Relaxed structures: P41212 Ti5Si4(001) on Fm-3m Rb2O(100)

1 cell of Ti5Si4(001) on 2 of Rb2O(100), with [010] along [001]; the film is strained by +0.4% and +0.4% in the plane and −0.1% along its normal. The learned potential PET-MAD placed the film on the substrate, for up to three pairs of terminations. DFT then relaxed up to 6 Å on each side of the interface, with the rest of the substrate held and the rest of the film rigid, and the same atoms of each slab alone.

The interface (12 O, 24 Rb, 16 Si and 20 Ti atoms), relaxed in r2SCAN+rVV10:
72
Lattice="4.7417 4.7417 0 -4.7417 4.7417 0 0 0 46.08" pbc="T T F"
Rb -2.354 4.761 6.574
Rb 2.387 4.761 6.574
O -2.378 2.385 8.051
O 2.364 2.385 8.051
Rb -0.005 2.374 9.427
Rb -0.005 7.116 9.427
Rb -2.375 4.746 9.881
Rb 2.367 4.746 9.881
O -0.006 4.745 11.418
O 4.735 4.745 11.418
Rb 0 2.371 13.065
Rb -2.371 4.742 13.065
Rb 2.371 4.742 13.065
Rb 0 7.113 13.065
O -2.371 2.371 14.742
O 2.371 2.371 14.742
Rb 0 2.371 16.418
Rb -2.371 4.742 16.418
Rb 2.371 4.742 16.418
Rb 0 7.113 16.418
O 0 0 18.094
O 0 4.742 18.094
Rb 0 2.371 19.771
Rb -2.371 4.742 19.771
Rb 2.371 4.742 19.771
Rb 0 7.113 19.771
O 2.37 6.941 21.394
O -2.328 6.879 21.539
Rb 0.028 5.26 22.347
Rb -0.014 1.351 22.728
Rb -2.68 3.391 23.851
Rb 2.622 3.276 24.127
O -0.05 3.477 24.272
Rb -0.188 1.661 26.246
Rb -0.172 5.295 26.206
O 0.22 8.229 26.172
Ti 0.187 8.22 27.933
Si 2.193 3.46 28.082
Si -2.033 3.474 28.604
Ti 2.509 5.776 29.029
Ti -2.263 5.896 29.087
Si 0.115 6.275 29.677
Si 0.109 0.669 29.756
Ti 0.104 3.44 30.103
Ti 3.195 3.456 30.553
Ti -3.264 3.462 31.048
Si 1.547 5.343 31.329
Si 1.529 1.544 31.471
Ti -0.846 5.886 32.045
Ti -0.874 1.097 32.102
Si -1.248 3.475 32.633
Si -0.374 8.21 32.833
Ti 1.543 3.475 33.19
Ti 1.551 6.558 33.598
Ti -3.187 4.918 33.983
Si -0.364 4.926 34.361
Si 3.485 4.913 34.542
Ti -0.882 2.54 35.042
Ti -0.843 7.25 35.133
Si 1.533 2.12 35.68
Si 1.55 7.792 35.856
Ti 1.499 4.949 36.205
Ti -1.562 4.946 36.634
Ti 0.098 0.222 37.092
Si 0.056 2.954 37.354
Si 0.08 6.873 37.492
Ti 2.449 2.603 38.106
Ti -2.262 2.655 38.202
Si 2.747 4.995 38.749
Ti 0.107 4.825 38.954
Si -2.611 5.025 39.066
Ti 0.054 1.708 39.527

The strained slab of P41212 Ti5Si4(001) alone (16 Si and 20 Ti atoms), relaxed in r2SCAN+rVV10:
36
Lattice="4.7417 4.7417 0 -4.7417 4.7417 0 0 0 25.6" pbc="T T F"
Si 2.243 3.474 7.034
Ti 0.11 8.244 7.182
Si -2.068 3.49 7.487
Ti 2.519 5.798 7.921
Ti -2.265 5.907 7.986
Si 0.109 6.229 8.635
Si 0.105 0.735 8.73
Ti 0.14 3.455 8.972
Ti 3.236 3.466 9.505
Ti -3.268 3.477 9.981
Si 1.572 5.347 10.266
Si 1.554 1.56 10.413
Ti -0.825 5.892 11.006
Ti -0.854 1.115 11.068
Si -1.235 3.488 11.576
Si -0.356 8.22 11.79
Ti 1.571 3.487 12.134
Ti 1.57 6.564 12.549
Ti -3.167 4.924 12.934
Si -0.345 4.932 13.312
Si 3.505 4.919 13.493
Ti -0.863 2.546 13.993
Ti -0.823 7.255 14.085
Si 1.553 2.126 14.632
Si 1.569 7.798 14.808
Ti 1.519 4.955 15.157
Ti -1.543 4.952 15.586
Ti 0.117 0.228 16.043
Si 0.075 2.96 16.306
Si 0.1 6.878 16.444
Ti 2.468 2.609 17.057
Ti -2.243 2.66 17.154
Si 2.767 5 17.701
Ti 0.127 4.831 17.906
Si -2.592 5.031 18.018
Ti 0.073 1.714 18.479

The interface (12 O, 24 Rb, 16 Si and 20 Ti atoms), relaxed in r2SCAN+rVV10:
72
Lattice="4.7417 4.7417 0 -4.7417 4.7417 0 0 0 46.08" pbc="T T F"
Rb -2.354 4.761 6.696
Rb 2.387 4.761 6.696
O -2.378 2.385 8.173
O 2.364 2.385 8.173
Rb -0.005 2.374 9.549
Rb -0.005 7.116 9.549
Rb -2.375 4.746 10.002
Rb 2.367 4.746 10.002
O -0.006 4.745 11.539
O 4.735 4.745 11.539
Rb 0 2.371 13.187
Rb -2.371 4.742 13.187
Rb 2.371 4.742 13.187
Rb 0 7.113 13.187
O -2.371 2.371 14.863
O 2.371 2.371 14.863
Rb 0 2.371 16.54
Rb -2.371 4.742 16.54
Rb 2.371 4.742 16.54
Rb 0 7.113 16.54
O 0 0 18.216
O 0 4.742 18.216
Rb 0 2.371 19.892
Rb -2.371 4.742 19.892
Rb 2.371 4.742 19.892
Rb 0 7.113 19.892
O -2.359 7.092 21.583
O -2.353 2.419 21.669
Rb 0.071 2.533 23.047
Rb -0.026 7.163 23.059
Rb -2.524 4.784 23.298
Rb 2.446 4.94 23.832
O -0.114 4.849 24.281
O -0.083 0.171 25.944
Rb -0.818 3.076 26.185
Rb -1.072 6.574 26.17
Ti -4.624 4.812 27.722
Si 1.474 7.469 28.5
Ti 1.783 4.793 28.647
Si 1.519 2.122 28.802
Ti -0.896 2.353 29.399
Ti -0.834 7.121 29.518
Si -0.307 4.75 30.052
Si 3.684 4.774 30.172
Ti -3.116 4.773 30.494
Ti 1.624 6.402 30.934
Ti 1.644 3.37 31.365
Si -1.233 3.311 31.719
Si -0.281 8.072 31.89
Ti -0.692 5.699 32.419
Ti -0.717 0.993 32.512
Si -3.089 6.118 33.024
Si 1.647 5.22 33.21
Ti -3.08 3.306 33.594
Ti -0.005 3.307 33.986
Ti 3.1 3.301 34.373
Si -1.638 5.223 34.735
Si 3.095 6.112 34.933
Ti 0.722 0.997 35.454
Ti 0.685 5.712 35.504
Si 0.286 8.072 36.1
Si 1.24 3.315 36.236
Ti -1.629 3.387 36.56
Ti -1.627 6.409 36.998
Ti 3.123 4.759 37.512
Si -3.615 4.798 37.793
Si 0.358 4.791 37.859
Ti 0.71 7.155 38.507
Ti 0.783 2.388 38.573
Si -1.632 2.189 39.016
Ti -1.644 4.751 39.313
Si -1.615 7.366 39.41

The strained slab of P41212 Ti5Si4(001) alone (16 Si and 20 Ti atoms), relaxed in r2SCAN+rVV10:
36
Lattice="4.7417 4.7417 0 -4.7417 4.7417 0 0 0 25.6" pbc="T T F"
Ti -4.588 4.804 7.105
Si 1.554 7.455 7.538
Ti 1.753 4.766 7.704
Si 1.587 2.127 7.851
Ti -0.844 2.368 8.422
Ti -0.779 7.137 8.535
Si -0.304 4.764 9.145
Si 3.646 4.792 9.279
Ti -3.135 4.768 9.505
Ti 1.628 6.404 10.003
Ti 1.653 3.373 10.438
Si -1.222 3.308 10.779
Si -0.277 8.069 10.961
Ti -0.681 5.697 11.499
Ti -0.712 0.992 11.593
Si -3.082 6.127 12.101
Si 1.652 5.224 12.284
Ti -3.076 3.307 12.665
Ti -0.001 3.308 13.057
Ti 3.104 3.302 13.445
Si -1.634 5.224 13.806
Si 3.099 6.113 14.004
Ti 0.726 0.999 14.525
Ti 0.689 5.713 14.575
Si 0.29 8.073 15.172
Si 1.244 3.316 15.307
Ti -1.625 3.388 15.632
Ti -1.623 6.41 16.069
Ti 3.127 4.76 16.584
Si -3.611 4.799 16.865
Si 0.362 4.792 16.93
Ti 0.787 2.389 17.645
Ti 0.714 7.156 17.578
Si -1.628 2.19 18.088
Ti -1.64 4.752 18.385
Si -1.611 7.367 18.482
